Relaxed structures: Pt3Y on amorphous Al2O3

The learned potential PET-MAD made the oxide and the electrode by melting and quenching. DFT then relaxed the atoms toward forces of 0.1 eV/Å.

A periodic stack of oxide and electrode (Al58O87Pt47Y15), relaxed in r2SCAN:
207
Lattice="10.5 0 0 0 10.5 0 0 0 26.1958" pbc="T T T"
O 10.314 10.251 0.001
O 7.763 8.506 0.14
Al 10.101 3.412 0.513
O 2.152 6.09 0.598
O 7.147 5.687 0.724
Al 0.501 6.473 0.767
O 1.399 3.352 1.164
O 4.298 4.669 1.236
O 9.239 2.006 1.373
O 6.578 3.129 1.401
O 10.052 5.054 1.374
O 2.821 9.703 1.444
O 6.75 0.344 1.647
Al 10.172 0.473 1.641
Al 4.936 0.008 1.682
O 4.015 1.739 1.846
Al 7.376 9.136 1.789
O 5.593 8.741 1.868
Al 7.581 1.818 2.015
Al 3.057 5.702 2.013
O 0.497 7.844 1.978
Al 4.945 3.221 2.13
O 1.111 1.167 2.312
O 9.115 9.739 2.407
Al 7.143 5.981 2.465
Al 2.043 8.543 2.522
O 7.927 7.574 2.658
O 3.29 7.337 2.775
Al 1.53 3.001 2.913
Al 2.699 0.631 3.037
Al 9.716 4.83 3.093
Al 4.992 7.787 3.208
Al 9.575 8.061 3.154
O 7.997 4.65 3.277
O 5.618 6.124 3.308
O 2.316 4.791 3.372
O 4.318 10.468 3.523
O 7.569 1.909 3.749
O 10.479 3.396 3.732
O 5.452 3.559 3.789
O 9.993 6.35 3.801
O 1.699 9.675 3.855
O 2.441 2.064 4.129
Al 7.217 3.571 4.487
O 5.668 8.563 4.641
Al 5.017 4.957 4.843
O 9.959 8.487 4.909
O 9.815 0.778 5.11
Al 2.488 5.404 5.143
O 3.961 6.435 5.236
Al 0.489 9.896 5.176
Al 4.983 10.271 5.173
Al 8.015 1.157 5.325
Al 10.232 2.533 5.298
Al 10.106 6.784 5.491
O 8.528 2.903 5.718
O 3.57 4.088 5.666
O 6.555 4.738 5.71
Al 2.761 2.538 5.82
O 6.432 0.625 5.863
O 1.101 6.009 5.979
Al 4.92 7.716 6.004
O 3.758 1.147 6.343
O 1.076 3.029 6.265
O 4.049 9.195 6.331
O 8.973 6.07 6.57
O 1.235 9.906 6.736
Al 7.308 5.652 7.123
O 5.985 6.929 7.107
Al 2.934 10.186 7.303
Y 0.146 4.802 7.841
Y 5.588 1.597 7.949
Pt 8.235 3.158 8.223
Y 0.216 9.602 8.854
Pt 8.38 0.549 8.984
Pt 0.26 2.022 9.156
Pt 2.511 3.671 9.197
Y 5.189 6.967 9.188
Pt 5.115 4.064 9.325
Pt 2.781 0.919 9.478
Pt 1.806 6.416 9.481
Pt 7.75 8.532 9.524
Pt 2.88 8.818 9.453
Pt 7.526 5.438 9.591
Pt 5.245 9.975 9.576
Pt 7.272 2.782 10.548
Pt 9.619 6.795 10.679
Pt 0.081 4.298 10.762
Pt 4.65 1.947 11.183
Pt 6.994 0.085 11.36
Pt 1.922 2.457 11.578
Y 2.954 5.134 11.576
Pt 1.251 8.295 11.556
Y 9.678 1.603 11.739
Pt 6.754 7.241 11.689
Pt 4.069 7.91 11.707
Pt 9.228 9.266 11.676
Pt 5.697 4.535 11.952
Pt 3.003 10.436 12.168
Y 8.335 4.804 12.645
Pt 0.489 6.051 12.949
Pt 6.58 2.087 13.045
Pt 0.609 10.19 13.463
Y 5.582 9.6 13.577
Pt 0.512 3.487 13.683
Pt 5.052 6.448 13.717
Pt 8.36 0.172 13.936
Y 3.555 2.346 13.934
Y 2.483 7.889 14.091
Y 9.173 7.983 14.164
Pt 2.615 5.068 14.419
Pt 5.875 3.984 14.724
Pt 8.605 2.738 14.757
Pt 2.953 10.375 15.101
Pt 9.255 5.269 15.279
Pt 0.584 1.557 15.463
Pt 6.475 1.366 15.689
Pt 6.921 6.552 15.709
Pt 0.878 6.647 15.995
Pt 4.613 8.094 16.04
Pt 7.017 9.264 16.15
Pt 0.604 9.459 16.225
Pt 4.307 5.523 16.36
Pt 4.407 2.685 16.747
Pt 9.109 7.763 16.848
Y 1.834 3.987 16.939
Y 8.959 0.546 17.065
Pt 4.765 10.486 17.213
Pt 9.59 3.393 17.264
Y 6.961 4.284 17.332
Pt 2.297 1.145 17.464
Y 2.396 8.214 17.924
O 2.435 3.996 19.038
Al 5.52 9.255 19.317
O 3.971 8.286 19.387
O 7.233 4.929 19.459
Al 1.748 2.391 19.61
Al 9.053 4.225 19.563
O 7.229 10.166 19.574
O 1.686 6.887 19.77
O 6.536 7.682 19.803
O 9.637 8.289 19.899
Al 2.653 5.408 19.985
O 8.399 2.558 20.13
O 0.267 3.392 20.232
Al 8.004 8.644 20.202
Al 6.096 5.999 20.271
O 0.695 0.979 20.406
Al 7.382 1.176 20.548
O 4.343 5.628 20.517
Al 0.136 7.122 20.651
O 9.78 5.547 20.763
Al 9.865 1.976 21.043
Al 3.675 8.419 21.08
O 2.873 1.916 21.207
O 5.042 9.56 21.194
O 5.914 1.619 21.29
O 8.781 0.612 21.575
O 2.332 9.404 21.617
Al 1.794 0.572 21.669
O 2.075 4.928 21.667
Al 0.349 4.472 21.798
Al 4.447 2.199 21.946
O 7.846 8.607 21.998
O 6.443 5.937 22.119
Al 3.638 5.396 22.377
O 3.567 7.256 22.388
O 10.337 2.885 22.543
O 4.743 3.859 22.52
O 0.443 7.529 22.495
Al 5.458 10.135 22.79
Al 6.845 7.495 22.896
Al 8.59 10.043 22.953
Al 6.342 4.416 23.113
Al 1.507 8.845 23.106
O 0.98 0.109 23.239
O 7.734 3.313 23.206
O 4.428 1.03 23.394
O 6.976 0.153 23.459
O 10.083 5.201 23.453
O 5.495 8.46 23.577
Al 9.725 6.927 23.82
Al 9.491 3.584 23.945
Al 7.504 1.721 24.032
O 9.468 8.907 23.982
O 9.122 1.101 24.215
O 3.503 5.678 24.157
O 7.819 6.842 24.227
Al 4.034 7.467 24.192
O 2.674 8.716 24.572
Al 0.309 0.891 24.744
O 5.98 4.696 24.843
Al 4.734 1.649 25.075
O 0.441 2.773 25.156
O 6.387 2.211 25.252
O 3.702 3.117 25.373
O 2.023 0.914 25.507
O 8.723 3.771 25.593
Al 4.335 5.048 25.58
O 5.028 6.936 25.648
O 10.223 7.213 25.585
Al 9.393 8.813 25.713
Al 6.823 7.013 25.762
Al 2.123 2.622 25.941
Al 2.941 9.966 25.881
O 4.576 0.129 26.008
Al 7.031 3.96 26.077

A periodic stack of oxide and electrode (Al58O87Pt47Y15), relaxed in r2SCAN:
207
Lattice="10.5 0 0 0 10.5 0 0 0 26.8784" pbc="T T T"
Al 0.637 0.543 0.088
O 6.383 3.574 0.256
O 3.712 4.389 0.432
O 9.157 4.786 0.421
Al 3.008 6.114 0.404
Al 6.017 1.875 0.534
O 4.258 1.476 0.556
O 6.42 6.045 0.551
Al 3.787 10.217 0.768
Al 3.106 2.781 0.944
O 1.999 10.013 0.865
Al 7.482 4.748 1.104
O 1.352 6.125 1.122
Al 1.336 8.183 1.118
Al 5.901 7.705 1.239
O 10.038 8.339 1.171
Al 10.343 5.43 1.605
O 4.195 6.907 1.615
O 0.004 1.257 1.725
O 5.161 9.557 1.711
O 6.44 1.555 2.205
O 8.195 9.936 2.38
O 9.251 6.427 2.561
O 2.636 2.584 2.651
O 0.422 4.173 2.701
O 6.878 7.747 2.69
Al 6.49 10.286 2.702
Al 0.835 2.444 2.764
O 7.619 4.308 2.791
O 2.087 8.025 2.792
Al 8.848 8.261 2.836
Al 9.513 0.497 3.133
Al 3.437 6.838 3.256
Al 6.92 2.813 3.501
O 10.169 9.336 3.647
O 2.931 5.191 3.751
Al 8.299 5.729 3.917
O 8.209 1.563 4.008
O 5.194 3.14 4.07
Al 1.025 8.405 4.139
O 0.223 1.548 4.16
Al 3.352 3.399 4.221
Al 0.998 5.035 4.289
O 6.156 9.725 4.338
Al 6.369 7.823 4.469
O 8.415 7.591 4.585
O 4.331 7.713 4.57
O 6.582 5.978 4.706
O 9.668 4.976 4.841
O 1.072 6.773 4.862
O 1.646 3.547 5.071
O 7.284 3.415 5.445
O 1.732 9.213 5.521
Al 0.62 2.261 5.719
Al 8.271 1.789 5.771
O 3.797 2.23 5.836
Al 5.514 2.71 5.846
Al 3.374 8.553 5.851
Al 6.742 5.02 6.149
Al 6.021 10.039 6.079
O 6.547 1.224 6.28
Al 8.435 7.666 6.374
O 6.797 8.436 6.377
O 4.244 9.978 6.469
O 9.297 0.461 6.582
O 1.46 0.99 6.574
O 9.629 2.922 6.603
Al 9.605 4.761 6.618
Al 1.035 7.027 6.685
O 10.118 8.238 6.779
Al 0.341 9.98 6.752
O 5.392 4.212 6.915
O 8.163 5.866 6.857
Al 3.219 1.006 6.989
O 2.758 7.436 7.09
O 0.529 5.486 7.216
Y 9.152 1.536 8.745
Y 4.54 3.882 8.915
Y 3.348 7.714 9.191
Pt 1.216 10.48 9.172
Pt 3.662 1.286 9.361
Pt 1.517 2.76 9.401
Pt 7.267 9.793 9.534
Pt 9.755 4.401 9.723
Pt 6.515 1.972 9.821
Pt 6.07 7.395 10.044
Pt 1.786 5.247 10.095
Pt 0.836 7.769 10.101
Pt 7.042 4.786 10.224
Pt 8.64 7.117 10.269
Pt 4.817 9.768 10.378
Pt 9.611 9.654 10.638
Pt 4.394 5.618 11.119
Pt 0.115 1.65 11.24
Pt 8.281 2.891 11.719
Y 2.035 9.758 11.872
Y 7.067 0.318 12.13
Pt 4.24 1.181 12.156
Y 2.358 3.298 12.192
Pt 5.589 3.499 12.199
Y 9.817 5.541 12.218
Pt 2.155 6.831 12.325
Pt 4.773 8.068 12.379
Pt 6.767 6.039 12.757
Pt 8.473 8.277 12.783
Pt 9.922 0.097 13.219
Pt 10.279 2.927 13.578
Y 4.215 5.468 14.203
Pt 2.281 0.529 14.349
Pt 1.264 5.279 14.265
Pt 3.147 8.328 14.392
Pt 4.943 10.329 14.351
Pt 4.41 2.595 14.51
Y 7.366 3.528 14.478
Y 0.267 8.278 14.672
Pt 8.59 6.267 14.761
Pt 7.746 10.292 14.797
Y 6.297 7.97 14.956
Pt 1.845 2.959 15.483
Y 10.069 1.19 15.858
Pt 9.893 4.202 15.932
Pt 6.052 1.247 16.243
Pt 5.613 4.234 16.71
Pt 3.088 4.943 16.717
Pt 2.278 7.407 16.712
Pt 8.539 8.414 16.817
Pt 10.37 6.514 17.147
Pt 4.927 6.869 17.052
Pt 7.939 2.942 17.277
Pt 0.449 9.248 17.331
Y 3.561 9.87 17.251
Pt 3.821 2.339 17.352
Y 7.651 5.898 17.695
Pt 1.498 1.148 17.76
Pt 6.254 9.399 17.78
Pt 8.54 0.394 17.961
Y 0.904 3.855 18.392
Pt 6.031 1.563 18.867
O 3.394 9.633 19.535
Al 10.249 0.836 19.706
O 7.336 5.988 19.806
Al 5.116 9.913 19.884
O 0.165 2.606 20.132
O 1.719 5.15 20.071
O 0.519 9.673 20.175
O 4.583 5.295 20.283
O 6.307 3.06 20.477
Al 6.186 4.826 20.62
Al 2.13 9.339 20.713
Al 0.7 6.291 20.919
O 9.722 7.209 20.952
O 9.204 0.405 21.086
Al 3.202 4.791 21.116
Al 7.971 6.86 21.213
O 1.915 7.603 21.296
Al 9.665 9.168 21.358
O 5.235 9.382 21.562
Al 0.66 3.15 21.734
O 6.946 0.829 21.836
O 2.452 3.263 21.796
O 7.914 8.546 21.812
Al 6.03 2.296 22.096
O 0.275 4.937 22.2
O 7.106 5.597 22.179
O 2.481 10.259 22.23
Al 8.596 1.382 22.5
O 4.899 3.7 22.59
Al 6.842 9.754 22.559
O 10.412 1.893 22.781
O 3.319 5.772 22.751
O 4.612 1.252 22.886
Al 2.458 7.278 22.922
O 0.069 9.412 22.877
Al 4.204 9.975 22.916
O 7.58 2.926 22.986
Al 3.466 2.548 23.111
Al 1.067 0.434 23.375
Al 7.398 4.57 23.587
Al 4.435 4.895 23.842
O 3.427 8.435 23.784
O 8.291 0.248 23.883
Al 0.082 5.513 23.864
O 0.973 7.048 23.895
O 2.113 1.755 24.007
O 5.812 9.528 23.992
O 8.913 5.085 24.384
Al 0.154 8.666 24.466
O 3.417 3.696 24.634
O 6.006 4.866 24.71
O 0.696 4.344 25.108
O 0.949 10.183 25.098
Al 1.89 3.021 25.193
O 9.396 7.952 25.344
Al 8.411 0.945 25.475
Al 3.606 8.015 25.466
O 9.109 2.465 25.683
Al 9.521 4.068 25.732
O 4.165 6.304 25.718
Al 6.107 9.697 25.701
O 6.711 0.817 26.169
O 4.415 9.397 26.178
Al 5.355 4.986 26.424
O 2.303 7.717 26.554
O 9.382 10.475 26.585
O 1.706 2.252 26.781
O 7.033 8.616 26.795
Al 8.882 8.774 26.76

A periodic stack of oxide and electrode (Al58O87Pt47Y15), relaxed in r2SCAN:
207
Lattice="10.5 0 0 0 10.5 0 0 0 27.0036" pbc="T T T"
O 4.457 2.678 0.005
O 6.041 0.229 0.186
O 10.337 7.645 0.234
Al 5.9 9.007 0.208
O 6.701 3.618 0.334
Al 5.068 4.277 0.42
O 0.523 1.925 0.604
O 7.62 8.524 0.734
Al 0.694 3.707 0.806
Al 2.528 5.661 0.811
Al 5.98 1.793 0.893
O 4.478 8.649 1.172
O 0.762 9.78 1.246
Al 8.013 3.642 1.513
O 2.305 4.001 1.573
O 9.716 4.148 1.694
O 7.681 1.91 1.823
O 1.839 6.866 1.912
Al 0.476 8.091 1.935
Al 1.021 0.853 1.989
O 4.808 4.572 2.177
O 4.989 1.939 2.437
Al 7.815 8.1 2.453
O 2.567 1.366 2.639
Al 3.498 3.165 2.617
O 7.607 4.973 2.59
O 9.346 7.211 2.619
O 6.242 7.313 2.71
Al 4.65 8.152 2.813
Al 8.387 0.87 3.018
Al 6.015 5.558 3.044
O 10.168 0.935 3.113
Al 9.406 5.436 3.163
Al 4.096 0.719 3.331
O 7.866 9.678 3.319
O 0.649 5.355 3.734
O 3.743 6.929 3.709
Al 1.919 6.722 3.751
O 1.021 8.305 3.815
O 4.637 9.602 3.887
O 3.026 3.736 4.292
O 8.301 1.58 4.646
O 5.854 5.663 4.764
Al 10.235 1.163 4.9
O 4.047 1.458 4.899
O 8.717 5.072 4.883
Al 1.426 4.337 5.004
O 0.218 2.888 5.094
Al 7.964 9.405 5.166
O 1.34 0.334 5.34
O 7.712 7.729 5.331
Al 4.218 6.295 5.448
Al 0.701 9.138 5.37
O 2.305 6.039 5.48
O 9.605 9.956 5.486
Al 7.379 6.061 5.628
Al 4.09 3.143 5.693
Al 5.021 9.489 5.743
O 6.632 10.418 5.902
Al 2.804 0.938 6.047
Al 7.186 1.803 6.024
Al 9.491 3.87 5.952
O 4.631 7.833 6.249
O 5.801 2.863 6.265
O 4.238 4.796 6.506
O 0.37 4.898 6.548
O 1.311 8.162 6.681
O 3.735 10.173 6.742
O 2.804 2.491 6.835
O 8.439 2.811 6.915
Al 1.329 6.388 7.046
O 7.132 5.264 7.175
Al 5.607 4.343 7.518
Y 3.186 8.652 8.194
Y 8.156 4.163 8.857
Pt 0.48 4.349 8.938
Y 2.721 2.654 9.025
Pt 2.848 6.024 9.112
Pt 0.093 6.997 9.245
Pt 10.085 1.736 9.631
Pt 5.556 3.128 9.716
Pt 5.508 5.901 9.735
Pt 7.971 7.367 9.705
Pt 5.681 8.685 9.821
Pt 9.868 9.497 9.86
Pt 4.492 0.628 10.043
Pt 1.718 0.133 10.155
Y 7.379 0.433 10.328
Pt 9.413 5.419 11.032
Pt 3.35 8.84 11.166
Pt 8.133 3.014 11.446
Pt 1.144 3.802 11.382
Y 1.489 6.603 11.643
Pt 3.064 1.922 11.991
Y 4.305 4.595 11.964
Pt 5.505 7.397 12.139
Y 8.683 8.099 12.218
Y 10.372 1.188 12.257
Pt 5.787 2.154 12.387
Pt 7.189 5.445 12.435
Pt 1.14 9.141 12.755
Pt 4.959 10.166 12.783
Pt 7.705 0.323 13.246
Pt 9.61 4.286 13.466
Pt 3.468 7.988 13.737
Pt 1.487 3.088 13.923
Pt 2.467 5.583 14.318
Pt 10.417 6.784 14.304
Pt 5.178 5.904 14.422
Pt 4.109 3.236 14.455
Pt 9.68 9.569 14.502
Y 2.816 0.463 14.553
Y 7.25 3.292 14.632
Y 6.285 8.612 14.735
Pt 7.907 6.136 14.923
Pt 9.837 1.811 14.99
Pt 5.675 0.976 15.107
Pt 1.487 8.46 15.479
Pt 0.007 4.431 15.968
Pt 7.981 0.22 16.306
Pt 1.577 2.276 16.635
Pt 5.246 4.446 16.646
Pt 3.953 8.024 16.55
Pt 4.099 1.989 17.03
Y 9.062 7.922 16.988
Pt 0.052 10.39 16.971
Pt 6.32 7.043 17.057
Pt 2.663 10.291 17.248
Pt 6.712 2.352 17.328
Y 2.463 5.149 17.287
Pt 7.765 4.806 17.482
Y 9.563 2.494 17.869
Y 5.554 10.001 17.851
Pt 1.386 7.899 17.95
Pt 10.02 5.832 18.374
Al 7.559 3.894 19.74
O 2.348 5.097 19.704
O 9.009 2.909 19.943
Al 2.461 6.809 20.146
O 1.144 7.962 20.097
O 5.563 10.272 20.074
O 4.011 7.62 20.482
O 1.021 2.418 20.604
O 6.191 2.878 20.568
Al 9.024 6.675 20.594
O 7.749 5.336 20.848
O 8.509 8.334 20.842
O 2.835 10.273 20.797
O 10.431 0.105 20.896
O 3.437 2.821 20.945
Al 1.951 3.898 20.92
Al 4.371 9.287 20.931
Al 1.241 9.452 20.927
Al 6.409 1.084 20.953
Al 9.793 1.867 21.114
O 8.103 0.83 21.215
Al 2.382 1.421 21.264
Al 4.875 3.602 21.544
Al 8.925 9.814 21.57
O 5.109 5.398 21.762
O 2.366 6.548 21.991
O 9.855 6.469 22.236
Al 6.815 5.282 22.334
Al 4.112 6.893 22.306
O 5.639 0.856 22.53
O 4.717 8.685 22.603
O 1.086 8.909 22.617
O 1.838 4.008 22.74
O 9.887 2.61 22.752
Al 0.908 7.149 22.771
O 1.756 1.08 22.894
O 6.997 3.641 23.003
O 4.572 3.355 23.305
O 9.31 10.088 23.331
O 7.273 6.536 23.429
Al 1.051 2.56 23.723
Al 0.597 10.322 23.716
Al 5.892 2.169 23.766
Al 8.544 3.166 23.781
Al 3.207 4.316 23.899
Al 5.066 10.004 23.923
Al 9.199 6.231 23.985
O 3.857 6.068 24.088
O 0.482 6.662 24.408
O 6.793 9.528 24.404
O 7.589 1.775 24.481
O 9.102 4.595 24.548
Al 6.982 7.763 24.642
Al 8.238 0.14 24.659
O 4.744 1.117 24.759
O 0.237 1.405 24.838
O 2.47 3.066 24.975
O 4.005 8.983 25.049
O 8.631 7.579 25.192
O 0.987 9.505 25.262
Al 4.106 7.059 25.616
Al 3.494 1.806 25.815
O 5.828 7.542 25.957
Al 2.576 9.308 26
Al 0.831 6.776 26.087
O 9.156 10.268 26.164
O 2.461 7.488 26.328
Al 0.475 0.498 26.356
O 2.496 0.519 26.482
Al 9 8.563 26.615
O 1.101 5.17 26.793
O 4.057 5.589 26.824

A periodic stack of oxide and electrode (Al58O87Pt47Y15), relaxed in r2SCAN:
207
Lattice="10.5 0 0 0 10.5 0 0 0 27.2461" pbc="T T T"
Al 3.482 1.426 0.129
O 4.411 2.968 0.158
Al 9.042 5.494 0.428
Al 1.793 5.637 0.384
O 5.438 7.736 0.389
O 4.787 0.115 0.469
Al 4.139 8.983 0.6
Al 6.073 3.417 0.671
O 8.389 3.802 0.65
Al 9.4 9.834 0.759
Al 6.471 0.213 0.948
O 6.911 1.89 0.947
O 9.673 1.053 1.048
O 0.158 5.228 1.055
O 8.041 6.676 1.064
O 2.047 7.206 1.215
O 0.778 9.487 1.284
Al 1.031 0.824 1.498
O 5.636 5.048 1.541
Al 6.445 6.746 1.599
Al 8.667 2.349 1.799
O 2.797 1.404 1.94
O 2.401 4.624 1.899
O 3.699 9.025 2.328
O 8.97 9.163 2.299
Al 4.061 4.89 2.408
Al 0.755 4.383 2.556
O 6.383 10.001 2.615
O 10.324 2.892 2.689
Al 2.677 7.65 2.784
O 0.654 0.37 3.275
O 7.781 2.216 3.3
O 3.949 6.46 3.27
O 6.615 7.479 3.256
Al 0.012 9.206 3.253
Al 3.411 2.096 3.431
O 4.431 3.588 3.531
Al 4.804 9.787 3.518
Al 7.707 9.095 3.554
O 1.337 8.063 3.879
O 4.755 1.01 3.954
Al 0.418 1.882 4.09
O 0.646 5.066 4.162
Al 6.56 1.481 4.255
O 1.982 2.699 4.301
Al 5.289 7.082 4.408
O 9.246 8.801 4.571
O 4.713 8.655 4.829
O 7.415 0.053 4.954
Al 4.938 3.908 5.263
O 5.635 5.569 5.301
O 10.174 1.357 5.545
O 6.242 2.724 5.545
Al 9.999 5.038 5.531
Al 2.034 4.259 5.561
O 8.324 4.597 5.643
Al 1.217 7.382 5.557
O 2.255 6.058 6.029
O 10.095 6.737 5.983
Al 8.748 0.444 6.08
O 3.543 3.718 6.172
O 7.371 7.4 6.235
Al 8.939 8.069 6.157
O 0.465 3.771 6.332
Al 7.07 5.742 6.37
Al 7.547 3.247 6.617
O 1.419 8.522 6.877
O 9.311 9.557 7.065
O 8.516 1.921 7.152
Al 10.413 2.266 7.248
O 6.916 4.532 7.666
Pt 4.786 8.839 7.831
O 0.854 0.853 7.877
Al 0.429 9.607 7.913
Y 2.718 7.026 8.117
Pt 0.152 3.837 9.217
Pt 10.299 6.375 9.325
Y 2.129 1.224 9.678
Pt 2.618 4.245 9.662
Pt 5.074 0.177 9.814
Y 7.481 4.564 9.828
Pt 5.769 7.895 10.006
Pt 8.475 8.107 10.133
Pt 4.66 2.745 10.228
Pt 0.581 8.857 10.215
Pt 3.295 8.845 10.33
Pt 4.861 5.329 10.482
Pt 9.105 0.16 10.636
Pt 7.001 1.767 10.703
Pt 2.092 6.55 10.92
Pt 9.443 2.781 11.084
Pt 7.145 6.523 11.847
Y 6.624 9.72 12.014
Pt 0.813 0.778 12.098
Y 10.113 6.146 12.114
Pt 3.7 0.89 12.206
Pt 4.269 7.05 12.432
Y 3.066 3.636 12.602
Pt 9.625 8.951 12.724
Y 2.207 8.907 13.03
Pt 8.454 1.344 13.067
Pt 8.311 4.242 13.1
Pt 5.647 4.928 13.243
Pt 5.968 2.2 13.4
Pt 0.313 3.028 13.545
Pt 1.998 6.004 13.795
Pt 5.211 8.713 14.198
Pt 2.186 1.149 14.45
Y 7.88 7.408 14.662
Y 10.144 0.221 14.979
Pt 10.172 5.23 14.978
Pt 0.255 7.883 14.996
Pt 7.23 10.254 14.957
Pt 4.479 3.634 15.346
Y 4.378 6.419 15.431
Y 4.739 0.865 15.539
Pt 7.103 4.882 15.477
Pt 7.757 2.241 15.586
Pt 2.81 9.227 15.788
Y 1.594 3.514 16.165
Pt 1.744 6.32 16.631
Pt 6.004 8.775 16.909
Pt 8.758 9.224 17.01
Pt 1.795 0.891 17.214
Pt 9.37 6.631 17.24
Pt 8.954 3.986 17.277
Pt 9.716 1.47 17.364
Pt 6.278 3.412 17.574
Pt 3.902 2.364 17.793
Pt 3.764 7.651 17.902
Pt 4.048 5.011 17.953
Y 0.925 8.721 17.974
Pt 4.23 10.306 18.157
Y 7.145 0.686 18.394
Y 6.665 6.251 18.401
Al 9.373 4.2 19.707
Al 9.398 6.88 19.757
O 0.153 8.196 19.924
O 8.139 5.541 19.96
O 10.368 2.718 20.152
O 0.075 5.484 20.233
O 2.619 4.038 20.376
O 8.252 0.485 20.485
Al 4.28 4.978 20.588
O 5.862 6.095 20.62
O 8.051 7.939 20.629
Al 1.544 2.678 20.797
O 1.717 0.982 20.993
O 8.106 3.402 20.982
Al 9.059 1.946 21.069
Al 1.543 5.358 21.249
Al 7.037 4.791 21.339
Al 8.418 9.487 21.399
O 3.203 6.135 21.468
Al 0.818 8.487 21.474
O 5.421 3.921 21.737
O 2.456 9.058 21.693
Al 6.648 7.368 21.754
Al 2.895 0.384 22.073
O 10.023 9.445 22.239
O 1.13 3.739 22.313
O 0.997 6.898 22.278
Al 3.318 7.631 22.421
O 5.074 7.888 22.444
O 3.398 2.133 22.591
O 7.11 9.226 22.564
O 9.424 1.869 22.794
O 7.448 6.05 22.777
Al 5.067 2.702 23.047
O 4.037 10.227 23.258
Al 5.55 9.351 23.353
O 6.471 1.709 23.512
Al 2.504 3.515 23.617
Al 10.235 3.301 23.663
O 9.857 5.068 23.759
Al 8.127 1.417 23.981
Al 0.639 6.318 23.95
Al 10.204 9.417 24.005
O 2.135 5.289 24.073
O 9.849 7.628 24.23
O 2.921 7.851 24.183
Al 8.513 6.307 24.29
O 4.183 3.583 24.379
O 1.212 10.17 24.546
O 1.194 2.646 24.557
O 8.714 10.272 24.608
Al 3.367 9.58 24.93
O 8.819 2.724 24.983
O 5.205 9.033 25.1
Al 2.966 6.356 25.247
O 7.424 7.574 25.26
Al 1.629 1.177 25.412
O 4.795 6.135 25.358
O 3.357 0.824 25.588
Al 5.746 7.505 25.813
Al 8.318 8.985 25.824
Al 4.562 4.303 25.942
O 8.706 5.409 25.924
Al 8.055 3.79 26.084
O 1.287 6.763 26.1
O 6.334 3.981 26.231
O 3.054 5.06 26.584
O 9.941 8.829 26.599
O 2.863 8.918 26.634
O 1.569 1.408 27.142
Al 1.209 8.309 27.149
O 7.677 9.841 27.238
